Relaxed structures: R-3m MoB2(10-14) on I41/amd YSi2(101)

4 cells of MoB2(10-14) on 3 of YSi2(101), with [04-4-1] along [1-3-1]; the film is strained by −1.5% and −2.9% in the plane and +1.0% along its normal. The learned potential PET-MAD placed the film on the substrate, for up to three pairs of terminations. DFT then relaxed up to 6 Å on each side of the interface, with the rest of the substrate held and the rest of the film rigid, and the same atoms of each slab alone.

The interface (80 B, 40 Mo, 48 Si and 24 Y atoms), relaxed in r2SCAN+rVV10:
192
Lattice="-5.9291 -7.5596 0 5.9291 -7.5596 0 0 0 40.32" pbc="T T F"
Si -3.951 -9.612 7.086
Si 0.002 -9.612 7.086
Si 3.955 -9.612 7.086
Si -1.973 -8.411 7.444
Si 1.98 -8.411 7.444
Si 0.004 -0.851 7.444
Si -0.008 -13.643 7.954
Si -1.984 -6.083 7.954
Si 1.969 -6.083 7.954
Y -1.98 -11.409 8.61
Y 1.972 -11.409 8.61
Y -0.004 -3.85 8.61
Y -3.953 -7.833 9.666
Y 0 -7.833 9.666
Y 3.953 -7.833 9.666
Si 0.001 -13.159 10.238
Si -1.976 -5.6 10.238
Si 1.977 -5.6 10.238
Si 0 -10.859 10.873
Si -1.976 -3.3 10.873
Si 1.976 -3.3 10.873
Si -1.976 -9.629 11.189
Si 1.976 -9.629 11.189
Si 0 -2.069 11.189
Si 0.003 -14.891 11.844
Si -1.973 -7.332 11.844
Si 1.979 -7.332 11.844
Y -1.976 -12.536 12.473
Y 1.976 -12.536 12.473
Y 0 -4.976 12.473
Y -3.953 -9.014 13.427
Y 0 -9.014 13.427
Y 3.953 -9.014 13.427
Si 0 -14.209 14.068
Si -1.976 -6.649 14.068
Si 1.976 -6.649 14.068
Si 0 -11.896 14.694
Si -1.976 -4.336 14.694
Si 1.976 -4.336 14.694
Si -1.976 -10.688 15.022
Si 1.976 -10.688 15.022
Si 0 -3.128 15.022
Si -1.976 -8.374 15.648
Si 1.976 -8.374 15.648
Si 0 -0.815 15.648
Y 3.953 -6.036 16.222
Y -3.974 -6.046 16.279
Y 0.022 -6.046 16.279
Y -3.976 -10.045 17.238
Y 0.023 -10.045 17.238
Y -1.976 -2.651 17.251
Si -1.976 -7.779 17.904
Si 2.116 -7.795 17.878
Si -0.139 -0.236 17.878
Si -0.098 -12.987 18.431
Si 2.075 -5.428 18.431
Si -1.976 -5.5 18.481
Si 1.92 -11.835 18.843
Si -1.976 -11.637 18.799
Si 0.057 -4.275 18.843
Si 2.043 -9.526 19.543
Si -0.066 -1.967 19.544
Si -1.976 -9.154 19.853
Y -4.337 -7.128 20.012
Y 0.385 -7.128 20.012
Y 3.953 -7.076 20.134
Y -1.976 -3.898 20.913
Y -0.116 -11.135 21
Y 2.093 -3.575 21
Si -1.976 -7.225 21.295
Si 2.269 -9.04 21.861
Si -0.292 -1.481 21.862
B -1.976 -12.292 22.852
Mo -0.452 -14.083 22.962
B 1.011 -12.343 23.038
B 3.954 -8.152 23.006
Mo 2.43 -6.524 22.962
B 0.967 -4.783 23.038
B -1.976 -8.213 23.115
B -4.885 -8.146 23.095
B 0.934 -8.146 23.096
Mo -3.441 -6.447 23.108
Mo -0.51 -6.447 23.108
B -1.975 -4.766 23.198
B -0.498 -11.9 23.642
B 2.476 -4.341 23.642
B 2.462 -11.883 23.765
B -0.484 -4.324 23.765
Mo -1.976 -10.214 23.954
Mo 1.014 -10.195 23.966
B -3.451 -8.446 24.015
B -0.501 -8.446 24.015
Mo -1.975 -2.614 23.982
Mo 0.965 -2.635 23.966
B 2.469 -8.409 24.085
B -0.491 -0.849 24.085
Mo 0.976 -12.907 25.327
B -3.459 -7.104 25.303
B -0.492 -7.104 25.303
B 2.473 -7.08 25.282
B 5.434 -7.08 25.282
Mo 3.954 -5.357 25.251
Mo 1.002 -5.347 25.327
B -0.499 -11.189 25.366
B 2.467 -11.174 25.415
Mo -1.975 -5.357 25.364
B -0.489 -3.614 25.415
B 2.477 -3.63 25.366
B -1.976 -10.825 26.18
B 0.979 -10.817 26.208
B 0.999 -3.258 26.208
B -1.976 -3.246 26.213
Mo -3.461 -9.062 26.28
Mo -0.491 -9.062 26.28
Mo 2.472 -9.038 26.282
B 3.954 -7.277 26.349
Mo -0.494 -1.478 26.282
B -4.942 -7.287 26.363
B -1.976 -7.298 26.372
B 0.991 -7.287 26.363
B 0.986 -13.543 27.628
B -1.975 -5.986 27.637
B 0.992 -5.983 27.628
B 3.954 -5.982 27.613
Mo -0.494 -11.788 27.665
Mo 2.469 -11.784 27.677
Mo -0.49 -4.224 27.677
Mo 2.473 -4.228 27.665
B -1.976 -10.025 27.76
B 0.987 -10.02 27.766
B 3.953 -10.02 27.771
B 0.99 -2.46 27.766
B -3.458 -9.681 28.577
B -0.494 -9.681 28.577
B 2.471 -9.681 28.577
Mo -4.941 -7.912 28.639
Mo -1.976 -7.912 28.639
Mo 0.989 -7.912 28.639
Mo 3.953 -7.912 28.639
B -0.494 -2.122 28.577
B -0.492 -13.719 28.708
B -3.457 -6.16 28.708
B -0.492 -6.16 28.708
B 2.472 -6.16 28.708
B -0.493 -12.387 29.971
Mo -1.975 -10.638 30.03
Mo 0.99 -10.638 30.03
B -3.457 -4.828 29.971
B -0.493 -4.828 29.971
B 2.472 -4.828 29.971
Mo -1.975 -3.079 30.03
Mo 0.99 -3.079 30.03
B -3.458 -8.859 30.125
B -0.494 -8.859 30.125
B 2.471 -8.859 30.125
B -0.494 -1.3 30.125
B -4.941 -8.513 30.939
B -1.977 -8.513 30.939
B 0.988 -8.513 30.939
B 3.952 -8.513 30.939
Mo -0.493 -14.327 31.002
B -1.976 -12.595 31.049
B 0.989 -12.595 31.049
Mo -3.457 -6.767 31.002
Mo -0.493 -6.767 31.002
Mo 2.472 -6.767 31.002
B -1.976 -5.036 31.049
B 0.989 -5.036 31.049
Mo -3.457 -9.535 32.299
Mo -0.493 -9.535 32.299
Mo 2.472 -9.535 32.299
Mo -0.493 -1.975 32.299
B -1.975 -11.233 32.428
B 0.989 -11.233 32.428
B -1.975 -3.673 32.428
B 0.989 -3.673 32.428
B -4.941 -7.899 32.709
B -1.977 -7.899 32.709
B 0.988 -7.899 32.709
B 3.952 -7.899 32.709
B -0.493 -11.621 33.132
B 2.472 -11.621 33.132
B -0.493 -4.062 33.132
B 2.472 -4.062 33.132
Mo 0.989 -13.295 33.21
Mo -1.976 -5.736 33.21
Mo 0.989 -5.736 33.21
Mo 3.954 -5.736 33.21
B -3.459 -7.432 33.32
B -0.494 -7.432 33.32
B 2.47 -7.432 33.32
B 5.435 -7.432 33.32

The strained slab of R-3m MoB2(10-14) alone (80 B and 40 Mo atoms), relaxed in r2SCAN+rVV10:
120
Lattice="-5.9291 -7.5596 0 5.9291 -7.5596 0 0 0 24" pbc="T T F"
B -1.975 -12.313 6.831
B 0.99 -12.313 6.831
B -1.975 -4.754 6.831
B 0.99 -4.754 6.831
Mo -0.492 -14.017 6.96
B -4.939 -8.13 6.977
B -1.975 -8.13 6.977
B 0.99 -8.13 6.977
B 3.955 -8.13 6.977
Mo -3.457 -6.457 6.96
Mo -0.492 -6.457 6.96
Mo 2.472 -6.457 6.96
B -0.492 -11.769 7.27
B 2.472 -11.769 7.27
B -0.492 -4.21 7.27
B 2.472 -4.21 7.27
B -3.457 -8.495 7.739
B -0.492 -8.495 7.739
B 2.472 -8.495 7.739
B -0.492 -0.935 7.739
Mo -1.975 -10.216 7.858
Mo 0.99 -10.216 7.858
Mo -1.975 -2.657 7.858
Mo 0.99 -2.657 7.858
B -3.457 -7.126 9.105
B -0.492 -7.126 9.105
B 2.472 -7.126 9.105
B 5.437 -7.126 9.105
Mo 0.99 -12.939 9.181
B -0.492 -11.215 9.217
B 2.472 -11.215 9.217
Mo -1.975 -5.38 9.181
Mo 0.99 -5.38 9.181
Mo 3.954 -5.38 9.181
B -0.492 -3.656 9.217
B 2.472 -3.656 9.217
B -1.975 -10.828 10.021
B 0.99 -10.828 10.021
B -1.975 -3.269 10.021
B 0.99 -3.269 10.021
Mo -3.457 -9.073 10.154
Mo -0.492 -9.073 10.154
Mo 2.472 -9.073 10.154
B -4.939 -7.314 10.181
B -1.975 -7.314 10.181
B 0.99 -7.314 10.181
B 3.954 -7.314 10.181
Mo -0.492 -1.514 10.154
B 0.99 -13.573 11.454
Mo -0.492 -11.815 11.515
Mo 2.472 -11.815 11.515
B -1.974 -6.014 11.454
B 0.99 -6.014 11.454
B 3.955 -6.014 11.454
Mo -0.492 -4.255 11.515
Mo 2.472 -4.255 11.515
B -1.975 -10.068 11.607
B 0.99 -10.068 11.607
B 3.954 -10.068 11.607
B 0.99 -2.509 11.607
B -3.458 -9.709 12.408
B -0.493 -9.709 12.408
B 2.472 -9.709 12.408
B -0.493 -2.15 12.408
B -0.492 -13.747 12.539
Mo -4.94 -7.94 12.47
Mo -1.975 -7.94 12.47
Mo 0.989 -7.94 12.47
Mo 3.954 -7.94 12.47
B -3.456 -6.188 12.539
B -0.492 -6.188 12.539
B 2.473 -6.188 12.539
B -0.492 -12.415 13.802
B -3.456 -4.856 13.802
B -0.492 -4.856 13.802
B 2.473 -4.856 13.802
Mo -1.974 -10.666 13.861
Mo 0.991 -10.666 13.861
Mo -1.974 -3.107 13.861
Mo 0.991 -3.107 13.861
B -3.458 -8.887 13.956
B -0.493 -8.887 13.956
B 2.472 -8.887 13.956
B -0.493 -1.328 13.956
Mo -0.492 -14.355 14.833
B -4.94 -8.541 14.77
B -1.976 -8.541 14.77
B 0.989 -8.541 14.77
B 3.953 -8.541 14.77
Mo -3.457 -6.795 14.833
Mo -0.492 -6.795 14.833
Mo 2.472 -6.795 14.833
B 0.989 -12.623 14.88
B -1.975 -5.064 14.88
B 0.989 -5.064 14.88
B 3.954 -5.064 14.88
Mo -3.456 -9.563 16.13
Mo -0.492 -9.563 16.13
Mo 2.473 -9.563 16.13
Mo -0.492 -2.003 16.13
B -1.975 -11.261 16.259
B 0.99 -11.261 16.259
B -1.975 -3.701 16.259
B 0.99 -3.701 16.259
B -4.94 -7.927 16.54
B -1.976 -7.927 16.54
B 0.989 -7.927 16.54
B 3.953 -7.927 16.54
Mo 0.99 -13.323 17.041
B -0.492 -11.649 16.963
B 2.473 -11.649 16.963
Mo -1.975 -5.764 17.041
Mo 0.99 -5.764 17.041
Mo 3.954 -5.764 17.041
B -0.492 -4.09 16.963
B 2.473 -4.09 16.963
B -3.458 -7.46 17.151
B -0.493 -7.46 17.151
B 2.471 -7.46 17.151
B 5.436 -7.46 17.151

The interface (80 B, 40 Mo, 48 Si and 24 Y atoms), relaxed in r2SCAN+rVV10:
192
Lattice="-5.9291 -7.5596 0 5.9291 -7.5596 0 0 0 40.32" pbc="T T F"
Y -3.956 -7.817 7.254
Y -0.003 -7.817 7.254
Y 3.949 -7.817 7.254
Si -0.006 -13.266 7.506
Si -1.983 -5.706 7.506
Si 1.97 -5.706 7.506
Si 0 -10.892 7.978
Si -1.976 -3.333 7.978
Si 1.977 -3.333 7.978
Si -1.975 -9.666 8.467
Si 1.978 -9.666 8.467
Si 0.001 -2.106 8.467
Si 0 -14.877 9.249
Si -1.977 -7.317 9.249
Si 1.976 -7.317 9.249
Y -1.978 -12.495 9.774
Y 1.974 -12.495 9.774
Y -0.002 -4.936 9.774
Y -3.954 -9.04 10.781
Y -0.001 -9.04 10.781
Y 3.952 -9.04 10.781
Si 0.002 -14.183 11.443
Si -1.975 -6.624 11.443
Si 1.978 -6.624 11.443
Si 0 -11.896 12.023
Si -1.976 -4.336 12.023
Si 1.976 -4.336 12.023
Si -1.976 -10.688 12.35
Si 1.976 -10.688 12.35
Si 0 -3.128 12.35
Si -1.976 -8.374 12.976
Si 1.976 -8.374 12.976
Si 0 -0.815 12.976
Y -3.953 -6.01 13.617
Y 0 -6.01 13.617
Y 3.953 -6.01 13.617
Y -3.953 -10.048 14.571
Y 0 -10.048 14.571
Y 3.953 -10.048 14.571
Si -1.976 -7.683 15.211
Si 1.976 -7.683 15.211
Si 0 -0.123 15.211
Si 0 -12.929 15.838
Si -1.976 -5.37 15.838
Si 1.976 -5.37 15.838
Si -1.994 -11.694 16.186
Si 1.991 -11.746 16.201
Si 0.002 -4.199 16.268
Si -1.993 -9.395 16.843
Si 2.021 -9.43 16.775
Si -0.033 -1.871 16.788
Y -3.974 -7.088 17.357
Y 0.015 -7.121 17.383
Y 3.965 -7.056 17.35
Y 0.015 -11.071 18.266
Y 1.965 -3.5 18.416
Y -2.006 -3.673 18.476
Si 2.092 -8.699 18.987
Si -0.094 -1.135 19.002
Si -1.974 -8.871 19.186
Si 0.115 -13.866 19.629
Si -1.985 -6.527 19.616
Si 1.957 -6.308 19.584
Si -1.938 -12.585 20.208
Si -0.221 -2.979 20.741
Si 2.194 -10.566 20.758
Si -3.764 -5.424 20.837
Si -0.224 -5.349 20.814
Si -0.464 -10.817 20.997
Y -4.193 -8.317 21.101
Y 0.341 -8.12 21.095
Y 3.98 -7.911 21.167
B 2.488 -9.813 22.687
Mo -1.918 -4.084 22.702
B -0.418 -2.255 22.685
Mo -1.95 -11.752 22.8
B -0.474 -9.911 22.816
B -3.423 -5.935 22.826
B -0.442 -5.924 22.801
Mo 1.057 -4.093 22.809
Mo 1.066 -11.691 22.867
B -3.389 -10.004 22.926
B 2.506 -5.871 22.903
B -0.429 -13.431 22.963
B 4 -9.524 23.5
B -1.931 -9.555 23.576
B 1.023 -9.546 23.584
B 1.053 -1.982 23.576
B -1.925 -6.09 23.747
B 1.061 -13.67 23.836
B 1.017 -6.092 23.792
B 3.996 -6.143 23.8
Mo -3.388 -7.851 23.907
Mo -0.471 -7.839 23.901
Mo 2.491 -7.841 23.855
Mo 5.515 -7.843 23.853
B -1.92 -12.354 25.115
B 1.045 -12.349 25.124
Mo -0.451 -10.607 25.138
Mo 2.531 -10.602 25.101
B -1.926 -4.79 25.058
B 1.03 -4.782 25.089
Mo -0.446 -3.044 25.096
Mo -3.404 -10.594 25.169
B 1.036 -8.873 25.243
B 4.002 -8.865 25.204
B -4.89 -8.873 25.253
B -1.922 -8.877 25.27
B 2.524 -8.509 26.039
B -0.448 -0.947 26.04
B -3.407 -8.502 26.067
B -0.442 -8.508 26.063
Mo -4.886 -6.728 26.132
Mo -1.925 -6.715 26.12
Mo 1.036 -6.723 26.123
Mo 3.995 -6.734 26.122
B -0.444 -12.531 26.178
B -3.397 -4.96 26.162
B -0.449 -4.961 26.153
B 2.517 -4.977 26.177
B -0.441 -11.226 27.447
B 2.527 -11.223 27.435
B -0.448 -3.665 27.43
Mo -1.926 -9.472 27.522
Mo 1.04 -9.467 27.51
Mo 4.006 -9.468 27.506
B 2.52 -3.668 27.454
Mo 1.04 -1.912 27.51
B -3.408 -7.7 27.607
B -0.443 -7.7 27.602
B 2.521 -7.704 27.597
B 5.484 -7.704 27.597
B -4.891 -7.361 28.403
B -1.926 -7.361 28.403
B 1.038 -7.361 28.403
B 4.003 -7.361 28.403
Mo -0.444 -13.151 28.465
B -1.925 -11.399 28.534
B 1.039 -11.399 28.534
Mo -3.409 -5.592 28.465
Mo -0.444 -5.592 28.465
Mo 2.521 -5.592 28.465
B -1.925 -3.839 28.534
B 1.039 -3.839 28.534
B -1.925 -10.067 29.797
B 1.039 -10.067 29.797
B -1.925 -2.507 29.797
B 1.039 -2.507 29.797
Mo -3.408 -8.318 29.856
Mo -0.443 -8.318 29.856
Mo 2.522 -8.318 29.856
Mo -0.443 -0.758 29.856
B -4.891 -6.539 29.951
B -1.927 -6.539 29.951
B 1.038 -6.539 29.951
B 4.003 -6.539 29.951
B -0.445 -13.752 30.764
Mo -1.926 -12.006 30.828
Mo 1.039 -12.006 30.828
B -3.409 -6.192 30.764
B -0.445 -6.192 30.764
B 2.52 -6.192 30.764
Mo -1.926 -4.447 30.828
Mo 1.039 -4.447 30.828
B -3.409 -10.275 30.874
B -0.444 -10.275 30.874
B 2.52 -10.275 30.874
B -0.444 -2.715 30.874
Mo -4.89 -7.214 32.125
Mo -1.925 -7.214 32.125
Mo 1.039 -7.214 32.125
Mo 4.004 -7.214 32.125
B -3.408 -8.912 32.254
B -0.444 -8.912 32.254
B 2.521 -8.912 32.254
B -0.444 -1.353 32.254
B -0.445 -13.138 32.535
B -3.409 -5.578 32.535
B -0.445 -5.578 32.535
B 2.52 -5.578 32.535
Mo -0.444 -10.975 33.036
Mo 2.521 -10.975 33.036
B -1.925 -9.301 32.957
B 1.039 -9.301 32.957
B 4.004 -9.301 32.957
Mo -0.444 -3.415 33.036
Mo 2.521 -3.415 33.036
B 1.039 -1.741 32.957
B 1.038 -12.671 33.145
B -1.927 -5.111 33.145
B 1.038 -5.111 33.145
B 4.002 -5.111 33.145

The interface (80 B, 40 Mo, 48 Si and 24 Y atoms), relaxed in r2SCAN+rVV10:
192
Lattice="-5.9291 -7.5596 0 5.9291 -7.5596 0 0 0 40.32" pbc="T T F"
Si -0.001 -13.759 7.121
Si -1.977 -6.199 7.121
Si 1.975 -6.199 7.121
Y -1.979 -11.682 7.826
Y 1.974 -11.683 7.826
Y -0.003 -4.123 7.826
Y -3.954 -7.813 8.697
Y -0.002 -7.813 8.697
Y 3.951 -7.813 8.697
Si -0.002 -13.169 9.36
Si -1.978 -5.609 9.36
Si 1.975 -5.609 9.36
Si 0 -10.838 9.892
Si -1.976 -3.278 9.892
Si 1.976 -3.278 9.892
Si -1.975 -9.617 10.171
Si 1.977 -9.617 10.171
Si 0.001 -2.057 10.171
Si 0 -14.915 10.898
Si -1.976 -7.355 10.898
Si 1.977 -7.355 10.898
Y -1.978 -12.495 11.543
Y 1.975 -12.495 11.543
Y -0.001 -4.936 11.543
Y -3.953 -9.014 12.456
Y 0 -9.014 12.456
Y 3.953 -9.014 12.456
Si 0 -14.209 13.096
Si -1.976 -6.649 13.096
Si 1.976 -6.649 13.096
Si 0 -11.896 13.723
Si -1.976 -4.336 13.723
Si 1.976 -4.336 13.723
Si -1.976 -10.688 14.05
Si 1.976 -10.688 14.05
Si 0 -3.128 14.05
Si -1.976 -8.374 14.677
Si 1.976 -8.374 14.677
Si 0 -0.815 14.677
Y -3.953 -6.01 15.317
Y 0 -6.01 15.317
Y 3.953 -6.01 15.317
Y -3.953 -10.048 16.271
Y 0 -10.048 16.271
Y 3.953 -10.048 16.271
Si -1.966 -7.716 16.894
Si 1.976 -7.721 16.897
Si -0.01 -0.157 16.894
Si -0.027 -12.969 17.526
Si -1.95 -5.409 17.526
Si 1.976 -5.37 17.527
Si 1.976 -11.777 17.863
Si -1.989 -11.667 17.884
Si 0.011 -4.106 17.884
Si 1.976 -9.48 18.589
Si -1.941 -9.366 18.588
Si -0.036 -1.806 18.589
Y -3.953 -7.181 18.942
Y 0.043 -7.077 19.013
Y 3.908 -7.078 19.013
Y -0.047 -11.362 20.087
Y -1.931 -3.801 20.087
Y 1.975 -3.379 20.086
Si 1.974 -9.263 21.012
Si -1.427 -8.935 20.953
Si -0.555 -1.375 20.954
Si 1.974 -6.837 21.235
Si -0.301 -14.208 21.36
Si -1.679 -6.649 21.359
Si -3.955 -5.773 21.461
Si 0.247 -5.237 21.629
Si 3.703 -5.238 21.627
B 1.973 -11.684 22.747
B 1.973 -4.039 22.849
B -0.993 -11.587 22.915
Mo 0.443 -9.868 22.913
Mo 3.502 -9.868 22.914
B 1.973 -8.165 22.913
B -0.991 -4.028 22.915
Mo -2.512 -9.849 23.02
B -1.046 -8.137 22.987
B 4.991 -8.137 22.988
Mo 0.528 -2.289 23.02
B -3.956 -8.175 23.155
B 0.499 -11.959 23.672
B -2.482 -4.399 23.673
B -2.49 -11.923 23.754
Mo 1.973 -6.139 23.814
B 0.506 -4.364 23.754
Mo -0.985 -13.682 23.856
B 0.481 -7.905 23.882
B 3.464 -7.906 23.883
Mo -0.998 -6.122 23.856
B -5.44 -7.896 23.986
B -2.473 -7.895 23.986
Mo -3.956 -6.125 23.969
Mo -0.993 -10.954 25.246
Mo 1.973 -10.931 25.232
B -2.474 -9.208 25.241
B 0.488 -9.202 25.187
B 3.457 -9.202 25.187
Mo -0.991 -3.394 25.246
B 0.49 -1.649 25.241
B 0.49 -12.685 25.318
B -2.474 -5.125 25.318
B 0.497 -5.146 25.318
B 3.449 -5.146 25.318
Mo 1.973 -3.399 25.273
B -0.991 -13.044 26.14
B -0.993 -5.484 26.139
B 1.973 -5.496 26.138
Mo -5.442 -7.253 26.22
Mo -2.471 -7.253 26.22
Mo 0.492 -7.254 26.18
Mo 3.453 -7.253 26.18
B -3.956 -5.461 26.158
B -3.956 -9.024 26.301
B -0.988 -9.018 26.28
B 1.973 -9.012 26.253
B -0.996 -1.458 26.28
B -0.99 -10.321 27.549
B 1.973 -10.321 27.525
B -0.993 -2.761 27.549
Mo 0.487 -12.076 27.608
Mo -2.47 -4.516 27.608
Mo 0.494 -4.522 27.606
Mo 3.452 -4.522 27.606
B 1.973 -2.766 27.557
B -3.957 -6.283 27.697
B -0.989 -6.29 27.69
B 1.972 -6.296 27.685
B 4.934 -6.29 27.69
B 0.49 -14.183 28.5
B -2.475 -6.623 28.5
B 0.49 -6.623 28.5
B 3.454 -6.623 28.5
B -2.473 -10.145 28.631
B 0.491 -10.145 28.631
B 3.456 -10.145 28.631
Mo -3.957 -8.392 28.562
Mo -0.992 -8.392 28.562
Mo 1.972 -8.392 28.562
Mo 4.937 -8.392 28.562
B 0.491 -2.585 28.631
B -2.473 -11.477 29.894
B 0.491 -11.477 29.894
B -2.474 -3.917 29.894
B 0.491 -3.917 29.894
Mo -0.991 -13.226 29.953
B -5.439 -7.445 30.048
B -2.475 -7.445 30.048
B 0.49 -7.445 30.048
B 3.454 -7.445 30.048
Mo -3.956 -5.666 29.953
Mo -0.991 -5.666 29.953
Mo 1.973 -5.666 29.953
Mo -2.474 -9.537 30.925
Mo 0.491 -9.537 30.925
Mo 3.455 -9.537 30.925
B -3.958 -7.792 30.861
B -0.993 -7.792 30.861
B 1.972 -7.792 30.861
B 4.936 -7.792 30.861
Mo 0.491 -1.978 30.925
B -0.992 -11.269 30.971
B 1.972 -11.269 30.971
B -0.992 -3.709 30.971
B 1.972 -3.709 30.971
Mo 0.491 -14.33 32.222
Mo -2.474 -6.77 32.222
Mo 0.491 -6.77 32.222
Mo 3.455 -6.77 32.222
B -0.992 -12.631 32.351
B -3.956 -5.072 32.351
B -0.992 -5.072 32.351
B 1.973 -5.072 32.351
B -3.958 -8.406 32.632
B -0.993 -8.406 32.632
B 1.972 -8.406 32.632
B 4.936 -8.406 32.632
B 0.491 -12.243 33.054
Mo -0.992 -10.569 33.133
Mo 1.973 -10.569 33.133
B -2.474 -4.683 33.054
B 0.491 -4.683 33.054
B 3.455 -4.683 33.054
Mo -0.992 -3.009 33.133
Mo 1.973 -3.009 33.133
B -2.475 -8.873 33.242
B 0.49 -8.873 33.242
B 3.454 -8.873 33.242
B 0.49 -1.313 33.242
